Relaxed structures from a DFT study of interstitial H in amorphous Ga2O3

They can include metastable forms and reference structures, such as a clean host or a free molecule. Learned potentials proposed many of the starting structures, and made any amorphous part.

A periodic cell (Ga72HO108, charge +1), relaxed in HSE06:
181
Lattice="12.8193 0 0 0 12.8193 0 0 0 12.8193" pbc="T T T"
O 3.852 7.933 0.121
Ga 8.324 9.392 0.123
O 12.095 9.688 0.067
O 10.625 2.319 0.296
Ga 11.514 3.914 0.344
O 2.781 12.634 0.325
O 5.762 0.174 0.601
Ga 6.598 1.864 0.581
O 7.97 3.675 0.565
O 1.776 9.797 0.587
Ga 1.629 1.178 0.747
O 8.157 11.162 0.711
Ga 1.886 4.647 0.886
Ga 4.778 6.456 0.924
O 10.522 12.235 0.859
O 0.511 7.349 0.972
Ga 3.174 10.983 1.081
Ga 11.519 6.846 1.336
O 6.581 5.557 1.388
O 8.614 8.178 1.385
O 0.099 0.378 1.454
O 2.023 2.825 1.52
Ga 11.184 1.117 1.58
O 11.015 5.121 1.697
O 3.592 5.413 1.843
Ga 0.253 9.143 1.768
Ga 7.393 7.088 2.033
O 5.676 7.827 2.03
O 4.875 10.757 2.108
Ga 9.126 11.993 2.15
Ga 7.239 4.005 2.34
O 6.466 2.299 2.356
Ga 5.685 12.42 2.366
O 12.023 2.837 2.466
O 11.498 8.215 2.528
O 1.056 5.032 2.594
O 12.46 10.555 2.843
O 9.849 0.797 2.938
O 2.405 11.246 2.866
Ga 0.524 12.175 3.003
Ga 1.003 3.079 3.056
O 1.565 8.396 3.075
Ga 5.424 9.305 3.074
O 7.364 12.228 3.082
O 4.454 0.745 3.18
O 8.828 4.004 3.312
Ga 10.767 3.968 3.332
O 1.665 0.869 3.497
Ga 1.463 6.596 3.526
O 9.5 10.751 3.499
Ga 5.072 2.468 3.646
Ga 4.095 5.1 3.604
O 5.802 4.343 3.697
Ga 10.942 9.543 3.715
O 7.836 6.673 3.782
O 3.462 3.414 4.15
O 6.988 9.472 4.076
Ga 2.365 9.667 4.076
Ga 3.099 12.623 4.195
O 4.151 9.08 4.378
O 3.03 6.296 4.514
Ga 7.902 11.063 4.473
O 12.411 0.023 4.554
Ga 8.672 5.261 4.646
Ga 9.708 1.255 4.748
O 10.541 5.401 4.666
Ga 8.093 8.164 4.84
O 10.893 2.712 4.872
O 0.968 3.06 4.91
O 9.906 8.285 4.86
O 4.795 11.904 4.948
O 0.447 6.767 5.131
O 1.947 10.957 5.249
Ga 0.839 1.182 5.308
O 5.716 2.051 5.358
O 11.642 10.004 5.436
H 4.833 11.056 5.414
O 8.388 2.07 5.774
Ga 2.568 3.534 5.775
Ga 11.652 6.267 5.85
Ga 5.909 0.334 5.871
O 2.533 0.625 5.876
Ga 11.704 11.79 5.87
O 7.425 12.173 5.886
O 10.045 12.594 5.911
O 7.618 4.949 6.074
Ga 4.237 8.636 6.19
Ga 6.592 3.386 6.291
O 2.414 8.562 6.34
O 8.585 9.972 6.315
Ga 1.884 6.776 6.376
O 7.265 7.667 6.437
Ga 11.605 3.148 6.492
Ga 10.384 9.17 6.546
O 12.344 4.787 6.794
O 5.431 9.906 6.822
O 0.003 1.818 6.943
O 2.393 5.041 6.873
O 5.241 4.558 6.994
Ga 1.574 10.62 6.995
Ga 6.354 6.104 7.055
O 10.872 7.398 7.159
Ga 8.826 11.74 7.249
O 0.142 11.866 7.217
O 3.236 2.683 7.283
O 4.79 7.264 7.297
Ga 7.175 9.292 7.41
O 5.015 0.276 7.53
Ga 3.187 0.832 7.585
Ga 8.834 2.084 7.551
O 10.359 3.068 7.889
O 10.462 10.559 7.912
O 3.119 11.259 7.916
O 7.247 2.886 7.988
Ga 5.217 11.338 8.022
O 0.922 6.836 8.097
Ga 3.691 4.24 8.249
O 8.941 0.426 8.35
O 7.175 11.084 8.329
Ga 0.541 5.039 8.388
O 0.672 9.829 8.477
Ga 0.199 1.257 8.681
Ga 12.048 11.056 8.826
O 6.747 5.821 8.883
Ga 10.858 6.848 8.936
O 1.981 0.801 9.055
Ga 4.273 7.395 9.077
O 11.719 0.083 9.2
O 2.89 8.571 9.239
O 7.504 8.753 9.169
Ga 6.679 3.983 9.331
O 11.679 5.224 9.321
Ga 0.92 8.209 9.331
O 1.713 4.075 9.363
O 3.665 5.733 9.448
Ga 3.097 10.345 9.532
O 4.917 3.393 9.569
Ga 10.896 3.564 9.721
O 4.955 10.591 9.704
Ga 10.073 0.541 9.804
O 12.482 2.611 9.865
O 9.303 6.716 9.856
O 11.83 8.094 9.876
Ga 7.303 7.14 10.102
Ga 6.873 10.291 10.087
O 9.724 2.239 10.336
O 5.4 7.813 10.432
O 12.141 10.852 10.767
O 2.062 11.234 10.753
Ga 2.347 0.226 10.894
O 4.185 0.633 10.879
O 7.642 3.878 10.851
Ga 1.125 3.204 10.959
O 6.766 11.938 11.01
Ga 4.468 2.46 11.096
O 9.649 12.154 11.071
Ga 3.553 5.186 11.187
O 1.21 8.472 11.183
O 2.98 3.456 11.565
O 10.318 4.367 11.633
Ga 9.495 6.013 11.553
Ga 11.262 8.561 11.565
O 1.266 1.431 11.724
O 7.712 6.411 11.819
O 6.86 9.336 11.811
O 9.748 9.621 11.783
Ga 0.819 10.213 11.771
Ga 5.041 8.91 11.913
Ga 5.133 12.166 11.879
Ga 9.049 2.814 12.019
O 5.098 5.585 12.099
Ga 8.158 12.347 12.113
Ga 10.851 11.167 12.174
Ga 6.759 4.715 12.305
O 2.276 5.882 12.324
O 4.31 10.58 12.311
O 5.586 2.963 12.406
O 0.387 4.06 12.508
O 10.785 7.013 12.451
O 8.106 1.258 12.564
Ga 1.977 7.69 12.68

A periodic cell (Ga72HO108, charge +1), relaxed in r2SCAN:
181
Lattice="12.8193 0 0 0 12.8193 0 0 0 12.8193" pbc="T T T"
O 3.85 7.934 0.126
Ga 8.317 9.367 0.117
O 12.077 9.676 0.089
O 10.64 2.293 0.234
Ga 11.51 3.902 0.335
O 2.77 12.63 0.289
O 8.085 3.81 0.522
Ga 6.517 1.766 0.619
O 1.762 9.807 0.604
O 5.751 0.087 0.67
Ga 1.64 1.195 0.74
O 8.155 11.134 0.714
O 10.504 12.216 0.818
Ga 1.855 4.668 0.91
Ga 4.775 6.466 0.953
O 0.508 7.334 1.006
Ga 3.172 10.981 1.068
O 0.115 0.349 1.422
O 6.567 5.567 1.394
Ga 11.511 6.835 1.354
O 8.624 8.168 1.397
Ga 11.202 1.081 1.499
O 2.018 2.84 1.525
O 10.996 5.107 1.694
Ga 0.229 9.153 1.784
O 3.558 5.456 1.878
Ga 7.375 7.102 2.046
O 5.657 7.834 2.069
O 4.836 10.732 2.065
Ga 9.115 11.968 2.145
O 6.544 2.341 2.345
Ga 7.307 4.027 2.28
O 12.015 2.824 2.442
Ga 5.596 12.396 2.535
O 1.024 5.039 2.62
O 11.491 8.207 2.552
O 9.938 0.749 2.898
O 4.343 0.964 2.923
O 12.415 10.582 2.853
O 2.381 11.332 2.87
Ga 0.505 12.185 3.01
Ga 0.989 3.062 3.071
O 1.569 8.439 3.059
Ga 5.378 9.328 3.109
O 7.363 12.235 3.078
O 8.835 3.997 3.329
Ga 10.764 3.97 3.323
O 1.581 0.926 3.508
Ga 1.437 6.637 3.515
O 9.489 10.75 3.519
Ga 5.101 2.538 3.595
Ga 4.077 5.141 3.64
O 5.792 4.377 3.702
Ga 10.92 9.531 3.736
O 7.809 6.667 3.794
O 6.964 9.482 4.087
Ga 2.334 9.748 4.067
Ga 3.158 12.783 4.074
O 3.458 3.446 4.18
O 4.079 9.07 4.374
Ga 7.878 11.082 4.495
O 12.281 0.107 4.576
O 2.984 6.322 4.56
O 4.814 11.984 4.592
Ga 10.214 1.041 4.697
Ga 8.643 5.255 4.66
O 10.52 5.399 4.677
Ga 8.072 8.169 4.835
O 10.963 2.732 4.876
O 0.948 3.078 4.937
O 9.888 8.27 4.871
O 0.435 6.831 5.134
O 1.612 10.892 5.232
Ga 0.829 1.196 5.337
O 5.82 2.018 5.278
O 11.664 9.925 5.461
H 8.064 1.018 5.642
Ga 5.742 0.223 5.738
O 8.642 1.821 5.683
O 2.518 0.571 5.836
Ga 2.551 3.562 5.786
Ga 11.636 6.305 5.831
Ga 11.824 11.688 5.903
O 7.436 12.301 5.868
O 10.133 12.453 5.949
O 7.544 4.904 6.059
Ga 4.246 8.724 6.191
Ga 6.364 3.446 6.285
O 8.567 10.001 6.297
Ga 1.9 6.811 6.367
O 2.427 8.613 6.437
Ga 11.637 3.191 6.506
O 7.303 7.648 6.458
Ga 10.364 9.154 6.568
O 12.348 4.831 6.778
O 5.498 9.898 6.835
O 2.333 5.044 6.905
O 12.812 1.821 6.968
O 5.124 4.611 6.999
Ga 6.318 6.13 7.048
Ga 1.573 10.508 7.003
O 10.851 7.39 7.17
O 3.235 2.651 7.259
O 4.769 7.292 7.279
Ga 8.851 11.716 7.284
O 0.184 11.874 7.284
Ga 7.197 9.28 7.428
O 4.979 0.255 7.454
Ga 8.846 2.111 7.548
Ga 3.148 0.783 7.564
O 7.214 2.871 7.881
O 10.335 3.13 7.864
O 3.113 11.224 7.888
O 10.444 10.52 7.956
Ga 5.237 11.335 7.984
O 0.938 6.853 8.105
O 8.945 0.45 8.328
Ga 3.579 4.199 8.318
O 7.216 11.104 8.336
Ga 0.575 5.05 8.353
O 0.637 9.791 8.493
Ga 0.195 1.229 8.703
Ga 12.044 11.041 8.848
O 6.732 5.807 8.86
Ga 10.862 6.824 8.941
O 1.986 0.796 9.067
Ga 4.258 7.393 9.066
O 11.698 0.073 9.222
O 7.537 8.758 9.185
O 1.728 4.022 9.32
Ga 6.667 3.962 9.286
O 11.725 5.218 9.322
O 2.887 8.571 9.316
Ga 0.915 8.194 9.367
O 4.909 3.362 9.544
O 3.64 5.735 9.469
Ga 3.12 10.356 9.54
Ga 10.896 3.582 9.741
O 4.978 10.603 9.678
Ga 10.052 0.543 9.81
O 9.296 6.663 9.843
O 12.471 2.604 9.873
O 11.817 8.078 9.884
Ga 7.304 7.13 10.086
Ga 6.894 10.314 10.092
O 9.684 2.249 10.305
O 5.407 7.792 10.416
O 2.035 11.232 10.733
O 7.613 3.862 10.816
O 12.128 10.84 10.778
Ga 2.361 0.216 10.924
O 4.201 0.63 10.89
Ga 1.127 3.197 10.956
O 6.762 11.961 11.021
Ga 4.483 2.461 11.104
O 9.607 12.137 11.053
Ga 3.552 5.205 11.217
O 1.165 8.46 11.223
O 2.986 3.46 11.557
O 10.334 4.359 11.598
Ga 9.486 6 11.563
Ga 11.27 8.536 11.578
O 1.26 1.436 11.721
O 7.702 6.421 11.813
O 6.848 9.344 11.81
O 9.735 9.587 11.761
Ga 0.809 10.22 11.785
Ga 5.032 8.897 11.892
Ga 5.133 12.151 11.909
Ga 9.029 2.814 12.008
O 5.097 5.584 12.122
Ga 8.147 12.355 12.144
Ga 10.821 11.142 12.15
Ga 6.767 4.722 12.291
O 2.26 5.887 12.339
O 4.269 10.564 12.261
O 5.605 2.95 12.432
O 0.385 4.066 12.5
O 10.782 6.991 12.465
O 8.085 1.274 12.614
Ga 1.972 7.697 12.709

A periodic cell (Ga72HO108, charge +1), relaxed in HSE06:
181
Lattice="12.8193 0 0 0 12.8193 0 0 0 12.8193" pbc="T T T"
O 3.853 7.927 0.116
Ga 8.309 9.385 0.109
O 12.082 9.678 0.079
O 10.632 2.309 0.249
Ga 11.504 3.914 0.331
O 2.763 12.631 0.304
O 8.074 3.815 0.514
Ga 6.518 1.772 0.615
O 1.762 9.812 0.607
O 5.753 0.095 0.668
Ga 1.635 1.195 0.74
O 8.165 11.151 0.7
O 10.509 12.22 0.812
Ga 1.854 4.669 0.915
Ga 4.776 6.463 0.953
O 0.502 7.346 0.996
Ga 3.168 10.985 1.072
Ga 11.513 6.842 1.349
O 0.111 0.368 1.437
O 6.574 5.585 1.388
O 8.585 8.187 1.388
Ga 11.196 1.084 1.496
O 2 2.842 1.527
O 11.013 5.115 1.694
Ga 0.228 9.155 1.781
O 3.563 5.449 1.871
Ga 7.357 7.119 2.057
O 5.635 7.832 2.092
O 4.828 10.738 2.076
Ga 9.121 11.967 2.138
O 6.551 2.35 2.336
Ga 7.303 4.038 2.269
O 12.004 2.836 2.458
O 11.482 8.217 2.539
Ga 5.6 12.4 2.529
O 1.035 5.048 2.622
O 12.419 10.584 2.848
O 9.949 0.737 2.901
O 4.361 0.975 2.926
O 2.38 11.332 2.886
Ga 0.508 12.185 3.01
Ga 0.971 3.076 3.066
O 1.557 8.433 3.067
Ga 5.362 9.333 3.121
O 7.365 12.233 3.065
O 8.833 4.02 3.318
Ga 10.755 3.975 3.327
O 1.588 0.919 3.506
Ga 1.445 6.635 3.532
O 9.481 10.745 3.507
Ga 5.121 2.544 3.6
Ga 4.077 5.137 3.627
O 5.793 4.382 3.675
Ga 10.912 9.53 3.73
O 7.813 6.682 3.795
O 6.954 9.489 4.092
Ga 2.32 9.75 4.067
Ga 3.169 12.798 4.061
O 3.485 3.45 4.198
O 4.064 9.082 4.387
Ga 7.874 11.085 4.479
O 12.295 0.104 4.579
O 2.993 6.314 4.554
O 4.822 12.004 4.583
Ga 10.225 1.03 4.698
Ga 8.636 5.265 4.654
O 10.513 5.392 4.692
Ga 8.062 8.179 4.842
O 10.96 2.726 4.883
O 0.967 3.071 4.928
O 9.873 8.278 4.87
O 0.437 6.812 5.146
O 1.573 10.852 5.246
Ga 0.841 1.196 5.327
O 5.837 2.025 5.283
O 11.648 9.923 5.45
H 8.081 0.999 5.65
Ga 5.75 0.226 5.736
O 8.655 1.798 5.69
O 2.519 0.558 5.831
Ga 2.558 3.575 5.784
Ga 11.64 6.286 5.843
Ga 11.839 11.677 5.894
O 7.441 12.297 5.857
O 10.146 12.438 5.94
O 7.532 4.909 6.045
Ga 4.24 8.715 6.198
Ga 6.367 3.449 6.298
O 8.565 9.997 6.306
Ga 1.889 6.805 6.384
Ga 11.64 3.176 6.51
O 7.295 7.653 6.458
O 2.431 8.59 6.459
Ga 10.36 9.152 6.561
O 12.353 4.813 6.785
O 5.489 9.89 6.84
O 2.342 5.048 6.905
O 0.003 1.812 6.961
O 5.133 4.608 7.015
Ga 1.57 10.496 7.015
Ga 6.321 6.132 7.055
O 10.856 7.388 7.168
O 3.228 2.658 7.256
O 4.778 7.293 7.291
Ga 8.858 11.709 7.274
O 0.175 11.854 7.291
O 4.966 0.241 7.439
Ga 7.19 9.285 7.428
Ga 8.851 2.101 7.546
Ga 3.148 0.797 7.552
O 7.233 2.88 7.88
O 10.343 3.109 7.867
O 3.111 11.198 7.889
O 10.446 10.511 7.952
Ga 5.223 11.327 7.98
O 0.933 6.843 8.121
O 8.956 0.441 8.321
Ga 3.58 4.201 8.321
O 7.204 11.104 8.33
Ga 0.564 5.046 8.367
O 0.637 9.787 8.506
Ga 0.199 1.223 8.696
Ga 12.041 11.037 8.848
O 6.746 5.804 8.859
Ga 10.865 6.831 8.942
O 1.989 0.784 9.055
Ga 4.257 7.388 9.072
O 11.703 0.073 9.221
O 7.523 8.763 9.183
O 1.727 4.033 9.327
Ga 6.667 3.962 9.284
O 11.708 5.213 9.312
O 2.888 8.563 9.326
Ga 0.917 8.191 9.375
O 4.915 3.352 9.538
O 3.653 5.728 9.479
Ga 3.114 10.347 9.541
Ga 10.903 3.571 9.738
O 4.97 10.606 9.677
Ga 10.058 0.541 9.805
O 9.302 6.682 9.843
O 12.485 2.606 9.861
O 11.825 8.065 9.902
Ga 7.303 7.134 10.079
Ga 6.877 10.317 10.085
O 9.701 2.244 10.313
O 5.406 7.796 10.416
O 2.044 11.231 10.741
O 7.611 3.856 10.811
O 12.132 10.848 10.779
Ga 2.363 0.215 10.916
O 4.197 0.631 10.905
Ga 1.131 3.196 10.959
O 6.757 11.958 11.022
Ga 4.486 2.461 11.099
O 9.611 12.147 11.053
Ga 3.551 5.203 11.225
O 1.178 8.463 11.225
O 2.991 3.458 11.546
O 10.332 4.364 11.596
Ga 9.485 6.003 11.553
Ga 11.263 8.538 11.585
O 1.272 1.435 11.718
O 7.702 6.412 11.792
O 6.841 9.351 11.804
O 9.739 9.596 11.77
Ga 0.81 10.216 11.784
Ga 5.03 8.9 11.889
Ga 5.134 12.152 11.914
Ga 9.025 2.819 12.006
O 5.095 5.577 12.127
Ga 10.822 11.146 12.145
Ga 8.147 12.366 12.13
Ga 6.768 4.724 12.281
O 2.26 5.883 12.346
O 4.277 10.567 12.271
O 5.609 2.946 12.421
O 0.382 4.061 12.5
O 10.766 6.999 12.47
O 8.079 1.281 12.601
Ga 1.972 7.695 12.708

A periodic cell (Ga72HO108, charge +1), relaxed in r2SCAN:
181
Lattice="12.8193 0 0 0 12.8193 0 0 0 12.8193" pbc="T T T"
O 3.844 7.938 0.119
Ga 8.314 9.383 0.123
O 12.067 9.685 0.059
O 10.639 2.299 0.275
Ga 11.514 3.906 0.344
O 2.826 12.667 0.44
O 8.095 3.8 0.537
O 1.749 9.786 0.56
O 5.751 0.105 0.703
Ga 1.573 1.158 0.736
Ga 6.559 1.774 0.667
O 8.145 11.147 0.726
Ga 1.921 4.629 0.843
Ga 4.779 6.46 0.904
O 0.488 7.345 0.946
O 10.499 12.231 0.873
Ga 3.157 10.945 1.091
Ga 11.497 6.842 1.325
O 6.58 5.569 1.359
O 8.636 8.174 1.388
O 0.073 0.366 1.47
O 2.038 2.79 1.541
Ga 11.157 1.108 1.589
O 11 5.115 1.692
O 3.577 5.42 1.823
Ga 0.23 9.138 1.752
H 3.843 1.282 2.019
Ga 7.396 7.097 2.031
O 5.673 7.814 2.025
O 4.869 10.7 2.052
Ga 9.093 11.992 2.167
Ga 7.326 4.052 2.279
O 6.588 2.353 2.399
O 12.017 2.839 2.457
O 11.485 8.199 2.532
O 1.039 5.036 2.551
Ga 5.589 12.351 2.552
O 4.357 1.063 2.809
O 12.422 10.545 2.829
O 9.816 0.812 2.941
O 2.38 11.128 2.857
Ga 0.979 3.152 3.036
O 1.533 8.377 3.05
Ga 0.517 12.139 3
Ga 5.419 9.292 3.078
O 7.349 12.236 3.102
O 8.845 3.997 3.335
Ga 10.767 3.976 3.337
O 1.723 0.728 3.535
Ga 1.409 6.593 3.502
O 9.489 10.753 3.515
Ga 5.139 2.631 3.629
Ga 4.087 5.176 3.603
O 5.814 4.447 3.664
Ga 10.927 9.537 3.715
O 7.837 6.663 3.78
O 3.473 3.481 4.145
O 6.991 9.453 4.064
Ga 2.372 9.586 4.092
O 4.149 9.004 4.356
Ga 2.999 12.42 4.362
O 12.373 0.028 4.535
O 2.978 6.323 4.516
Ga 7.884 11.051 4.494
O 4.845 12.14 4.484
Ga 8.669 5.258 4.667
O 10.541 5.409 4.668
Ga 9.674 1.273 4.751
Ga 8.094 8.154 4.845
O 10.889 2.712 4.87
O 0.982 3.039 4.877
O 9.913 8.273 4.867
O 0.433 6.785 5.121
Ga 0.814 1.178 5.292
O 5.706 2.065 5.297
O 2.01 10.942 5.255
O 11.648 10.01 5.437
Ga 5.834 0.29 5.718
O 8.37 2.106 5.795
Ga 2.58 3.524 5.767
Ga 11.643 6.288 5.85
O 2.474 0.598 5.935
Ga 11.672 11.803 5.869
O 7.382 12.176 5.886
O 10.012 12.611 5.917
O 7.607 4.934 6.088
Ga 4.251 8.686 6.182
Ga 6.602 3.348 6.298
Ga 1.908 6.784 6.341
O 2.403 8.598 6.296
O 8.578 9.976 6.305
Ga 11.576 3.167 6.499
O 7.284 7.646 6.453
Ga 10.384 9.178 6.553
O 12.346 4.795 6.776
O 12.807 1.84 6.931
O 2.365 5.028 6.87
O 5.469 9.877 6.858
O 5.231 4.53 7.002
Ga 6.329 6.093 7.04
Ga 1.574 10.629 7.013
O 4.748 7.244 7.249
O 10.873 7.408 7.166
O 0.141 11.883 7.198
O 3.25 2.67 7.276
Ga 8.787 11.758 7.253
O 5 0.256 7.413
Ga 7.195 9.276 7.427
Ga 3.187 0.817 7.599
Ga 8.821 2.097 7.581
O 10.341 3.1 7.906
O 10.45 10.573 7.91
O 3.106 11.293 7.929
O 7.215 2.866 8.014
Ga 5.254 11.349 7.974
O 0.944 6.846 8.073
Ga 3.673 4.227 8.257
O 7.204 11.102 8.342
O 8.93 0.436 8.363
Ga 0.578 5.037 8.354
O 0.644 9.829 8.461
Ga 0.183 1.273 8.666
Ga 12.035 11.064 8.818
O 6.712 5.834 8.88
Ga 10.869 6.833 8.936
Ga 4.271 7.411 9.044
O 1.973 0.835 9.059
O 11.709 0.092 9.188
O 2.896 8.604 9.197
O 7.533 8.77 9.192
Ga 6.65 3.997 9.332
O 11.727 5.228 9.32
Ga 0.924 8.212 9.312
O 1.736 4.051 9.353
O 3.642 5.753 9.42
Ga 3.133 10.369 9.549
O 4.887 3.412 9.624
Ga 10.895 3.586 9.743
O 4.98 10.631 9.68
Ga 10.067 0.546 9.814
O 9.299 6.673 9.832
O 12.474 2.611 9.876
O 11.824 8.105 9.863
Ga 7.298 7.149 10.093
Ga 6.882 10.325 10.1
O 9.704 2.244 10.338
O 5.388 7.823 10.414
O 2.055 11.256 10.749
Ga 2.348 0.247 10.85
O 7.618 3.87 10.849
O 12.125 10.867 10.76
O 4.185 0.65 10.926
Ga 1.124 3.2 10.954
O 6.753 11.971 11.04
O 9.634 12.166 11.087
Ga 4.478 2.479 11.169
Ga 3.549 5.198 11.157
O 1.219 8.483 11.157
Ga 9.483 5.997 11.546
Ga 11.237 8.557 11.549
O 2.97 3.472 11.623
O 10.346 4.364 11.605
O 1.256 1.414 11.721
Ga 0.801 10.219 11.748
O 7.705 6.437 11.811
O 6.842 9.352 11.817
O 9.722 9.62 11.758
Ga 5.027 8.915 11.903
Ga 5.125 12.168 11.941
Ga 9.044 2.81 12.027
O 5.096 5.575 12.079
Ga 8.152 12.358 12.148
Ga 10.833 11.164 12.181
Ga 6.775 4.73 12.306
O 2.263 5.894 12.288
O 4.258 10.578 12.273
O 10.769 7.007 12.438
O 5.598 2.947 12.505
O 0.398 4.037 12.517
O 8.096 1.272 12.633
Ga 1.965 7.698 12.666

A periodic cell (Ga72HO108, charge +1), relaxed in HSE06:
181
Lattice="12.8193 0 0 0 12.8193 0 0 0 12.8193" pbc="T T T"
O 12.07 9.69 0.048
O 3.844 7.927 0.106
Ga 8.306 9.401 0.115
O 10.632 2.316 0.286
Ga 11.506 3.919 0.337
O 8.093 3.814 0.525
O 2.821 12.665 0.472
O 1.747 9.787 0.562
O 5.752 0.107 0.698
Ga 1.573 1.156 0.744
Ga 6.556 1.774 0.663
O 8.158 11.164 0.712
Ga 1.918 4.63 0.845
Ga 4.777 6.453 0.898
O 0.482 7.359 0.935
O 10.507 12.238 0.868
Ga 3.15 10.944 1.104
O 6.584 5.583 1.349
Ga 11.496 6.855 1.315
O 8.601 8.19 1.377
O 0.072 0.392 1.5
O 2.014 2.793 1.547
Ga 11.152 1.115 1.587
O 11.014 5.128 1.687
O 3.58 5.406 1.81
Ga 0.229 9.141 1.751
H 3.851 1.28 2.03
Ga 7.378 7.109 2.035
O 5.653 7.81 2.036
O 4.865 10.703 2.063
Ga 9.097 11.997 2.159
Ga 7.326 4.061 2.263
O 6.603 2.363 2.386
O 11.999 2.858 2.47
O 1.042 5.047 2.55
O 11.472 8.214 2.516
Ga 5.585 12.354 2.545
O 4.387 1.077 2.804
O 12.423 10.547 2.825
O 9.822 0.81 2.942
O 2.38 11.094 2.876
Ga 0.95 3.177 3.028
Ga 0.52 12.135 3.007
O 1.512 8.364 3.066
Ga 5.41 9.292 3.083
O 7.345 12.236 3.088
O 8.844 4.028 3.321
Ga 10.755 3.991 3.337
Ga 1.416 6.585 3.52
O 9.48 10.756 3.505
O 1.746 0.686 3.553
Ga 5.164 2.633 3.631
O 5.818 4.449 3.639
Ga 4.09 5.165 3.586
Ga 10.919 9.543 3.707
O 7.839 6.682 3.778
O 6.984 9.461 4.066
Ga 2.371 9.56 4.102
O 3.504 3.48 4.159
O 4.149 8.995 4.364
Ga 2.994 12.377 4.389
O 12.386 0.026 4.545
O 2.986 6.305 4.502
Ga 7.876 11.06 4.476
O 4.841 12.151 4.485
Ga 8.662 5.275 4.657
O 10.534 5.412 4.679
Ga 9.685 1.274 4.751
Ga 8.085 8.168 4.849
O 10.886 2.721 4.874
O 1.008 3.025 4.861
O 9.9 8.29 4.864
O 0.435 6.758 5.133
Ga 0.833 1.172 5.287
O 5.734 2.065 5.296
O 2.017 10.907 5.275
O 11.632 10.018 5.426
Ga 5.832 0.289 5.719
O 8.386 2.104 5.796
Ga 2.59 3.537 5.759
Ga 11.646 6.271 5.863
Ga 11.669 11.803 5.868
O 7.381 12.173 5.875
O 10.013 12.611 5.91
O 2.467 0.566 5.957
O 7.601 4.939 6.073
Ga 4.253 8.667 6.186
Ga 6.615 3.349 6.302
O 2.415 8.56 6.295
O 8.574 9.976 6.317
Ga 1.901 6.771 6.355
Ga 11.582 3.155 6.502
O 7.28 7.651 6.451
Ga 10.38 9.18 6.544
O 12.352 4.781 6.786
O 12.817 1.836 6.926
O 2.384 5.029 6.867
O 5.457 9.868 6.867
O 5.249 4.526 7.015
Ga 6.34 6.093 7.047
Ga 1.572 10.653 7.031
O 10.877 7.408 7.161
Ga 8.78 11.755 7.242
O 0.128 11.876 7.203
O 3.246 2.678 7.27
O 4.766 7.242 7.265
O 4.99 0.244 7.407
Ga 7.187 9.279 7.427
Ga 3.191 0.836 7.6
Ga 8.829 2.089 7.576
O 10.352 3.078 7.908
O 10.455 10.569 7.902
O 3.106 11.279 7.944
O 7.233 2.872 8.01
Ga 5.239 11.339 7.975
O 0.941 6.837 8.086
Ga 3.69 4.231 8.248
O 7.189 11.104 8.338
O 8.94 0.43 8.355
Ga 0.562 5.038 8.376
O 0.647 9.832 8.465
Ga 0.184 1.271 8.661
Ga 12.028 11.061 8.82
O 6.729 5.829 8.879
Ga 10.867 6.844 8.934
O 1.974 0.833 9.054
Ga 4.27 7.404 9.05
O 11.713 0.092 9.188
O 2.897 8.597 9.204
O 7.518 8.775 9.19
Ga 6.652 3.992 9.327
O 11.704 5.227 9.31
Ga 0.924 8.215 9.312
O 1.726 4.067 9.37
O 3.659 5.742 9.426
O 4.895 3.396 9.612
Ga 3.128 10.36 9.559
Ga 10.899 3.577 9.742
O 4.972 10.63 9.684
Ga 10.07 0.545 9.809
O 9.303 6.694 9.832
O 12.483 2.611 9.869
O 11.829 8.099 9.873
Ga 7.296 7.152 10.086
Ga 6.867 10.326 10.095
O 9.717 2.24 10.345
O 5.387 7.826 10.415
Ga 2.346 0.248 10.841
O 7.614 3.864 10.844
O 12.126 10.872 10.759
O 2.059 11.257 10.758
O 4.176 0.65 10.943
Ga 1.125 3.198 10.96
O 6.747 11.967 11.042
O 9.636 12.176 11.087
Ga 4.482 2.478 11.163
Ga 3.543 5.193 11.161
O 1.227 8.489 11.154
Ga 9.482 6.002 11.536
O 2.974 3.467 11.614
O 10.344 4.37 11.6
Ga 11.231 8.563 11.55
O 1.267 1.411 11.727
Ga 0.799 10.216 11.748
O 7.705 6.428 11.79
O 6.836 9.359 11.812
O 9.725 9.63 11.764
Ga 5.025 8.917 11.902
Ga 5.123 12.164 11.945
Ga 9.039 2.815 12.024
O 5.092 5.564 12.078
Ga 8.149 12.37 12.134
Ga 10.832 11.169 12.178
Ga 6.776 4.732 12.294
O 2.26 5.891 12.291
O 4.262 10.577 12.285
O 10.755 7.018 12.437
O 5.603 2.941 12.494
O 0.395 4.033 12.518
O 8.089 1.28 12.622
Ga 1.962 7.697 12.662
